Relaxed crystal structures

Cs2NiO3 (C2/c), relaxed in r2SCAN+U:
{"group": "C2/c", "cell": {"a": 10.958, "b": 7.731, "c": 5.424, "beta": 95.06}, "sites": [["Cs", "8f", 0.1598, 0.1585, 0.2265], ["Ni", "4e", 0, 0.561, 0.25], ["O", "4e", 0, 0.7993, 0.25], ["O", "8f", 0.1086, 0.4722, 0.4994]]}

CsNiO2 (C2/c), relaxed in r2SCAN+U:
{"group": "C2/c", "cell": {"a": 6.925, "b": 9.902, "c": 5.339, "beta": 105.38}, "sites": [["Cs", "4e", 0, 0.3412, 0.25], ["Ni", "4a", 0, 0, 0], ["O", "8f", 0.1811, 0.024, 0.3222]]}

LiNiSi2O6 (C2/c), relaxed in r2SCAN+U:
{"group": "C2/c", "cell": {"a": 9.359, "b": 8.34, "c": 5.334, "beta": 108.58}, "sites": [["Li", "4e", 0, 0.2635, 0.25], ["Ni", "4e", 0, 0.915, 0.25], ["Si", "8f", 0.2998, 0.0909, 0.2641], ["O", "8f", 0.1152, 0.086, 0.1594], ["O", "8f", 0.3672, 0.2686, 0.3229], ["O", "8f", 0.3614, 0.9981, 0.0512]]}

Cs3NiO2(O2)2 (C2/c), relaxed in r2SCAN+U:
{"group": "C2/c", "cell": {"a": 15.367, "b": 12.162, "c": 5.225, "beta": 102.88}, "sites": [["Cs", "4e", 0, 0.2907, 0.25], ["Cs", "8f", 0.2252, 0.883, 0.2529], ["Ni", "4a", 0, 0, 0], ["O", "8f", 0.0807, 0.0298, 0.3131], ["O", "8f", 0.3861, 0.1727, 0.1899], ["O", "8f", 0.3314, 0.129, 0.3275]]}

Cs3NiO2(O2)2 (P-1), relaxed in r2SCAN+U:
{"group": "P-1", "cell": {"a": 9.03, "b": 10.236, "c": 5.281, "alpha": 101.04, "beta": 100.04, "gamma": 73.47}, "sites": [["Cs", "2i", 0.67, 0.3314, 0.2486], ["Cs", "2i", 0.3456, 0.1043, 0.2469], ["Cs", "2i", 0.0937, 0.3433, 0.7471], ["Ni", "1a", 0, 0, 0], ["Ni", "1b", 0, 0, 0.5], ["O", "2i", 0.0273, 0.1168, 0.3113], ["O", "2i", 0.0913, 0.0748, 0.8152], ["O", "2i", 0.5644, 0.2179, 0.6895], ["O", "2i", 0.4581, 0.2006, 0.8167], ["O", "2i", 0.2204, 0.435, 0.3258], ["O", "2i", 0.2771, 0.5029, 0.1904]]}

Rb3NiO2(O2)2 (C2/c), relaxed in r2SCAN+U:
{"group": "C2/c", "cell": {"a": 14.636, "b": 11.175, "c": 5.144, "beta": 104.51}, "sites": [["Rb", "4e", 0, 0.2941, 0.25], ["Rb", "8f", 0.23, 0.8861, 0.261], ["Ni", "4a", 0, 0, 0], ["O", "8f", 0.0854, 0.0371, 0.3211], ["O", "8f", 0.3881, 0.1744, 0.2022], ["O", "8f", 0.3279, 0.1278, 0.3315]]}

Cs3NiO2(O2)2 (P-1), relaxed in r2SCAN+U:
{"group": "P-1", "cell": {"a": 8.377, "b": 10.472, "c": 5.388, "alpha": 94.48, "beta": 94.96, "gamma": 73.61}, "sites": [["Cs", "2i", 0.6632, 0.3214, 0.2212], ["Cs", "2i", 0.337, 0.1097, 0.2885], ["Cs", "2i", 0.0738, 0.3431, 0.7775], ["Ni", "2i", -0.0034, -0.0011, 0.2492], ["O", "2i", 0.0079, 0.1152, 0.0127], ["O", "2i", 0.0127, 0.1129, 0.5056], ["O", "2i", 0.5677, 0.2074, 0.6923], ["O", "2i", 0.46, 0.1806, 0.8336], ["O", "2i", 0.2397, 0.4243, 0.3281], ["O", "2i", 0.2831, 0.4944, 0.1628]]}

Cs3NiO2(O2)2 (P-1), relaxed in r2SCAN:
{"group": "P-1", "cell": {"a": 8.408, "b": 10.466, "c": 5.367, "alpha": 94.24, "beta": 94.96, "gamma": 73.75}, "sites": [["Cs", "2i", 0.6602, 0.3199, 0.2205], ["Cs", "2i", 0.3336, 0.1073, 0.289], ["Cs", "2i", 0.0728, 0.3437, 0.7762], ["Ni", "2i", -0.0041, -0.0009, 0.2492], ["O", "2i", 0.0029, 0.1153, 0.0124], ["O", "2i", 0.0069, 0.1135, 0.5056], ["O", "2i", 0.5604, 0.2093, 0.691], ["O", "2i", 0.4559, 0.1794, 0.8344], ["O", "2i", 0.2388, 0.4226, 0.3242], ["O", "2i", 0.2822, 0.4948, 0.1615]]}

Cs3NiO2(O2)2 (C2/c), relaxed in r2SCAN+U:
{"group": "C2/c", "cell": {"a": 7.079, "b": 25.623, "c": 5.014, "beta": 91.73}, "sites": [["Cs", "4e", 0, 0.1307, 0.25], ["Cs", "4e", 0, 0.4396, 0.25], ["Cs", "4e", 0, 0.2831, 0.25], ["Ni", "4a", 0, 0, 0], ["O", "8f", 0.1739, 0.0171, 0.2686], ["O", "8f", 0.5936, 0.1421, 0.253], ["O", "8f", 0.0938, 0.2046, 0.7538]]}

Cs3NiO2(O2)2 (P-1), relaxed in r2SCAN+U:
{"group": "P-1", "cell": {"a": 6.172, "b": 14.704, "c": 5.161, "alpha": 81.75, "beta": 95.58, "gamma": 80.18}, "sites": [["Cs", "2i", 0.4226, 0.1233, 0.2328], ["Cs", "2i", 0.8289, 0.2541, 0.7469], ["Cs", "2i", 0.2723, 0.4276, 0.2494], ["Ni", "1a", 0, 0, 0], ["Ni", "1b", 0, 0, 0.5], ["O", "2i", 0.1899, 0.9457, 0.3053], ["O", "2i", 0.0981, 0.9147, 0.8072], ["O", "2i", 0.3124, 0.305, 0.8106], ["O", "2i", 0.3225, 0.2413, 0.6512], ["O", "2i", 0.7736, 0.4442, 0.3313], ["O", "2i", 0.7867, 0.3803, 0.1725]]}
